MgCuInTeS2 (Cm)

MgCuInTeS2 was built from MgCuInTe3 (Cm; itself a constructed crystal) by replacing 66.7% of the Te by S in an ordered pattern.

Our DFT code relaxed the cell in r2SCAN, with our DFT code's soft PAW datasets, plane waves to 500 eV, Gaussian smearing of 0.1 eV. That geometry also served for the hybrid HSE06 (VASP). A copy was also relaxed with PBEsol (our DFT code).

Computing times, on virtual CPUs of a shared Intel Xeon server
Method | k-points | One run
r2SCAN (our DFT code) | 10×10×7 | 5.6 min on 4 CPUs
PBEsol (our DFT code) | 10×10×7 | 3.3 min on 2 CPUs
HISS (our DFT code) | 4×4×3 | 4.7 min on 1 CPU
HSE06 (VASP) | 4×4×3 | not given
One run is the wall time to compute the 6-atom cell from scratch, at fixed geometry with those k-points, plus any analysis of its bands, orbitals and charges, which differs between methods. Semilocal runs correct the energies, forces and stresses of HISS (our DFT code) and HSE06 (VASP) for a coarse k-mesh, and a single run's time leaves them out.

Spin-orbit coupling is left out of the properties listed below, though the crystal holds Te. The formation energy's elemental references include the S8 molecule. The HSE06 k-mesh is coarse, which can put its gap about 0.05 eV off. The density of states is a broadened average over interpolated bands, and can be 20% or more from the value at the Fermi level itself.

{"space_group": "Cm (No. 8)", "abc_angstrom": [13.56, 4.132, 5.838], "angles": [90, 115.14, 90], "sites": [["Mg", "2a", 0.3273, 0, 0.3098], ["Cu", "2a", 0.0033, 0, 0.0577], ["In", "2a", 0.6732, 0, 0.6779], ["S", "2a", 0.1669, 0, 0.4141], ["Te", "2a", 0.4966, 0, 0.7888], ["S", "2a", 0.8395, 0, 0.0927]]}

At 0 K, r2SCAN finds no imaginary vibration at the zone centre. Its r2SCAN energy of mixing from MgCuInTe3 and MgCuInS3 in the Cm structure is +20 meV/atom.

Property | Method and value
Band gap (eV) | r2SCAN gives 0.20, HSE06 gives 0.75, PBEsol gives 0.00
Formation energy (eV/atom) | r2SCAN gives −0.820, PBEsol gives −0.650
Volume per atom (Å³) | r2SCAN gives 24.68, PBEsol gives 24.25
Bulk modulus (GPa) | PBEsol gives 59
Density of states within 0.4 eV of E_F (states/eV per atom) | PBEsol gives 0.07
Shear modulus (GPa) | PBEsol gives 20

The hybrid HISS in our DFT code disagrees on the band gap, giving 1.16 eV.